Relaxed structures: Cmcm CsCuO(100) on R-3m BaTiF6(10-10)

2 cells of CsCuO(100) on 2 of BaTiF6(10-10), with [010] along [1-213]; the film is strained by +4.8% and +0.2% in the plane and −1.4% along its normal. The learned potential PET-MAD placed the film on the substrate, for up to three pairs of terminations. DFT then relaxed up to 6 Å on each side of the interface, with the rest of the substrate held and the rest of the film rigid, and the same atoms of each slab alone.

The interface (18 Ba, 32 Cs, 32 Cu, 108 F, 32 O and 18 Ti atoms), relaxed in r2SCAN+rVV10:
240
Lattice="7.1765 7.3458 0 -7.1765 7.3458 0 0 0 56" pbc="T T F"
F -2.459 7.348 6.579
F 4.718 7.348 6.579
F -0.011 1.252 7.236
F 0.005 6.113 7.236
F -0.011 8.598 7.236
F 0.005 13.459 7.236
Ti -1.173 7.349 7.905
Ti 6.004 7.349 7.905
Ba -4.789 7.35 8.188
Ba 2.388 7.35 8.188
F -0.037 3.68 8.746
F -2.293 6.009 8.724
F 4.883 6.009 8.724
F -2.301 8.683 8.723
F 4.875 8.683 8.723
F -0.037 11.026 8.746
F 2.309 2.408 9.276
F 2.312 4.944 9.278
F 2.309 9.754 9.276
F 2.312 12.29 9.278
F -0.12 7.351 9.503
F 7.057 7.351 9.503
Ti 1.176 3.676 10.099
Ti 1.176 11.022 10.099
Ba -2.376 3.675 10.159
Ba -2.376 11.021 10.159
F -4.733 7.347 10.824
F 2.444 7.347 10.824
F 0.134 2.379 10.939
F 0.132 4.972 10.939
F 0.134 9.725 10.939
F 0.132 12.318 10.939
F -2.479 6.062 11.548
F 4.697 6.062 11.548
F -2.48 8.631 11.548
F 4.696 8.631 11.548
F 2.383 3.676 11.555
F 2.383 11.022 11.555
Ba -0.015 7.348 12.24
Ba 7.161 7.348 12.24
Ti -3.591 7.346 12.322
Ti 3.585 7.346 12.322
F -2.327 3.673 12.931
F -2.327 11.019 12.931
F -4.719 6.052 13.051
F 2.457 6.052 13.051
F -4.719 8.639 13.051
F 2.457 8.639 13.051
F -0.065 2.379 13.677
F -0.065 4.967 13.677
F -0.065 9.725 13.677
F -0.065 12.312 13.677
F -2.457 7.346 13.798
F 4.719 7.346 13.798
Ti -1.196 3.673 14.424
Ba 2.392 3.673 14.424
Ti -1.196 11.019 14.424
Ba 2.392 11.019 14.424
F -7.112 7.346 15.051
F 0.065 7.346 15.051
F -2.327 4.967 15.171
F 4.849 4.967 15.171
F -2.327 9.725 15.171
F 4.849 9.725 15.171
F -4.849 6.052 15.798
F 2.327 6.052 15.798
F -4.849 8.639 15.798
F 2.327 8.639 15.798
F -0.065 3.673 15.918
F -0.065 11.019 15.918
Ti -5.981 7.346 16.545
Ba -2.392 7.346 16.545
Ti 1.196 7.346 16.545
Ba 4.784 7.346 16.545
F 2.457 3.673 17.172
F 2.457 11.019 17.172
F 0.065 1.294 17.292
F 0.065 6.052 17.292
F 0.065 8.639 17.292
F 0.065 13.398 17.292
F -2.457 4.967 17.919
F 4.719 4.967 17.919
F -2.457 9.725 17.919
F 4.719 9.725 17.919
F -4.849 7.346 18.039
F 2.327 7.346 18.039
Ti -3.588 3.673 18.665
Ba 0 3.673 18.665
Ti 3.588 3.673 18.665
Ba 0 11.019 18.665
F -2.327 7.346 19.292
F 4.849 7.346 19.292
F -4.719 4.967 19.412
F 2.457 4.967 19.412
F -4.719 9.725 19.412
F 2.457 9.725 19.412
F -0.065 1.294 20.039
F -0.065 6.052 20.039
F -0.065 8.639 20.039
F -0.065 13.398 20.039
F -2.457 3.673 20.159
F -2.457 11.019 20.159
Ti -1.188 7.342 20.787
Ba 2.386 7.341 20.804
Ti 5.983 7.342 20.752
Ba -4.761 7.358 20.791
F 0.037 11.025 21.474
F -2.331 6.053 21.555
F 4.884 6.054 21.578
F -2.31 8.621 21.624
F 4.858 8.62 21.557
F -0.007 3.736 21.724
F 2.274 9.723 22.105
F 0.008 0.03 22.238
F 2.258 2.407 22.196
F 2.263 12.354 22.238
F 2.305 5.024 22.287
F -0.036 7.302 22.279
Ba -2.458 3.64 22.82
Ba -2.389 11.036 22.843
Ti 1.195 10.991 22.958
Ti 1.26 3.706 23.11
F -4.699 7.423 23.746
F 2.554 7.486 23.708
F -0.013 9.732 23.729
F 0.009 12.246 23.755
F 0.197 2.422 24.028
F 0.25 4.953 24.116
F 2.591 3.599 24.433
F -2.66 5.805 24.421
F 4.714 6.026 24.402
F 4.798 8.713 24.362
F 2.387 10.891 24.362
Ba -0.047 14.606 24.76
F -2.519 8.409 25.008
Ba 0.071 7.498 25.075
Ti 3.669 7.407 25.212
Ti -3.753 7.037 25.324
F -5.158 5.855 25.767
F 2.493 6.182 25.944
F 2.697 8.722 26.034
F -4.869 8.272 26.305
F 5.033 7.423 26.533
F -2.87 6.443 26.855
Cs 1.494 3.747 27.148
O -0.11 8.293 27.41
Cs 3.085 11.092 27.781
Cu 0.004 10.007 27.982
Cu 1.26 7.835 28.493
O 0.114 11.713 28.564
Cu -1.697 11.709 28.666
Cs 0.167 14.501 28.666
O 3.708 4.181 28.785
Cs -2.785 8.444 28.821
Cu 3.205 5.874 29.131
O 2.544 7.442 29.66
O -3.149 3.83 31.429
Cs 0.976 11.374 31.437
Cu -1.346 3.779 31.499
Cu -3.115 5.632 31.499
Cs 0.237 6.816 31.54
O -6.708 7.466 31.522
Cu 0.47 1.932 31.575
Cu -4.904 7.441 31.583
O -3.098 7.436 31.609
Cs 4.448 8.041 31.594
Cs -3.683 10.809 31.641
O 0.45 3.728 31.656
Cs 0.937 4.236 34.504
Cu 4.087 5.649 34.503
O 0.484 7.498 34.503
Cu 2.296 7.489 34.501
O 4.107 7.474 34.503
Cs -2.652 7.909 34.504
Cu 0.499 9.322 34.503
Cs 3.649 10.745 34.501
O 0.519 11.147 34.503
O -3.104 11.171 34.503
Cu -1.293 11.162 34.501
Cs 0.061 14.418 34.501
Cu 0.499 1.976 37.464
O -3.104 3.825 37.465
Cu -1.293 3.816 37.463
O 0.519 3.801 37.464
Cu -3.089 5.649 37.464
Cs 0.061 7.072 37.463
O -6.693 7.498 37.465
Cu -4.881 7.489 37.463
O -3.07 7.474 37.464
Cs 4.525 7.909 37.465
Cs -3.528 10.745 37.463
Cs 0.937 11.582 37.465
Cs 0.937 4.236 40.426
Cu 4.087 5.649 40.425
O 0.484 7.498 40.426
Cu 2.296 7.489 40.424
O 4.107 7.474 40.425
Cs -2.652 7.909 40.426
Cu 0.499 9.322 40.425
Cs 3.649 10.745 40.424
O 0.519 11.147 40.425
O -3.104 11.171 40.426
Cu -1.293 11.162 40.424
Cs 0.061 14.418 40.424
Cu 0.499 1.976 43.386
O -3.104 3.825 43.387
Cu -1.293 3.816 43.385
O 0.519 3.801 43.387
Cu -3.089 5.649 43.386
Cs 0.061 7.072 43.385
O -6.693 7.498 43.387
Cu -4.881 7.489 43.385
O -3.07 7.474 43.387
Cs 4.525 7.909 43.388
Cs -3.528 10.745 43.385
Cs 0.937 11.582 43.388
Cs 0.94 4.302 46.293
Cs -2.649 7.975 46.293
Cs 3.644 10.685 46.293
Cs 0.055 14.358 46.293
Cu 4.086 5.649 46.458
O 0.479 7.506 46.454
Cu 2.294 7.488 46.452
O 4.108 7.465 46.456
Cu 0.497 9.322 46.458
O 0.52 11.138 46.456
O -3.109 11.179 46.454
Cu -1.294 11.161 46.452
Cu 0.49 1.99 49.17
O -3.118 3.847 49.164
Cu -1.301 3.829 49.181
O 0.513 3.807 49.168
Cu -3.098 5.663 49.17
O -6.706 7.519 49.164
Cu -4.889 7.502 49.181
O -3.075 7.48 49.168
Cs -0.056 6.892 49.328
Cs 4.641 8.095 49.326
Cs -3.644 10.565 49.328
Cs 1.053 11.768 49.326

The strained slab of Cmcm CsCuO(100) alone (32 Cs, 32 Cu and 32 O atoms), relaxed in r2SCAN+rVV10:
96
Lattice="7.1765 7.3458 0 -7.1765 7.3458 0 0 0 34.56" pbc="T T F"
Cs 1.015 4.446 6.92
Cs -2.572 8.116 6.923
Cs 3.515 10.601 6.927
Cs -0.074 14.273 6.924
Cu 4.057 5.69 7.084
O 0.444 7.543 7.077
Cu 2.262 7.526 7.069
O 4.081 7.51 7.079
Cu 0.469 9.363 7.083
O -3.145 11.217 7.077
Cu -1.327 11.198 7.068
O 0.492 11.182 7.078
Cu 0.46 2.013 9.79
Cu -1.333 3.849 9.795
O 0.479 3.826 9.788
O -3.145 3.872 9.8
Cu -3.127 5.685 9.792
O -6.733 7.545 9.798
Cu -4.921 7.522 9.795
O -3.11 7.498 9.791
Cs 0.059 7.029 9.921
Cs 4.459 8.005 9.926
Cs -3.53 10.702 9.921
Cs 0.871 11.677 9.925
Cs 0.931 4.219 12.838
Cu 4.081 5.632 12.837
O 0.478 7.481 12.837
Cu 2.289 7.472 12.836
O 4.101 7.457 12.837
Cs -2.658 7.892 12.838
Cu 0.493 9.305 12.837
Cs 3.643 10.728 12.836
Cu -1.299 11.145 12.836
O 0.513 11.13 12.837
O -3.11 11.154 12.837
Cs 0.055 14.4 12.836
Cu 0.493 1.959 15.798
O -3.111 3.808 15.799
Cu -1.299 3.799 15.797
O 0.513 3.784 15.798
Cu -3.095 5.632 15.798
Cs 0.055 7.055 15.797
O -6.699 7.481 15.799
Cu -4.887 7.472 15.797
O -3.076 7.457 15.798
Cs 4.519 7.892 15.799
Cs -3.534 10.728 15.797
Cs 0.931 11.565 15.799
Cs 0.931 4.219 18.761
Cu 4.081 5.632 18.759
O 0.478 7.481 18.76
Cu 2.289 7.472 18.758
O 4.101 7.457 18.76
Cs -2.658 7.892 18.761
Cu 0.493 9.305 18.759
Cs 3.643 10.728 18.758
Cu -1.299 11.145 18.758
O 0.513 11.13 18.76
O -3.11 11.154 18.76
Cs 0.055 14.4 18.758
Cu 0.493 1.959 21.72
O -3.111 3.808 21.721
Cu -1.299 3.799 21.719
O 0.513 3.784 21.721
Cu -3.095 5.632 21.72
Cs 0.055 7.055 21.719
O -6.699 7.481 21.721
Cu -4.887 7.472 21.719
O -3.076 7.457 21.721
Cs 4.519 7.892 21.722
Cs -3.534 10.728 21.719
Cs 0.931 11.565 21.722
Cs 0.933 4.285 24.627
Cs -2.655 7.958 24.627
Cs 3.638 10.668 24.627
Cs 0.049 14.341 24.627
Cu 4.08 5.632 24.792
O 4.102 7.448 24.79
O 0.473 7.489 24.788
Cu 2.288 7.471 24.786
Cu 0.491 9.305 24.792
Cu -1.3 11.144 24.786
O 0.514 11.121 24.79
O -3.115 11.162 24.788
Cu 0.484 1.973 27.504
O -3.124 3.829 27.498
Cu -1.307 3.812 27.515
O 0.507 3.79 27.502
Cu -3.104 5.646 27.504
O -6.712 7.502 27.498
Cu -4.896 7.485 27.515
O -3.081 7.463 27.502
Cs -0.062 6.875 27.662
Cs 4.635 8.078 27.66
Cs -3.65 10.547 27.662
Cs 1.047 11.751 27.66
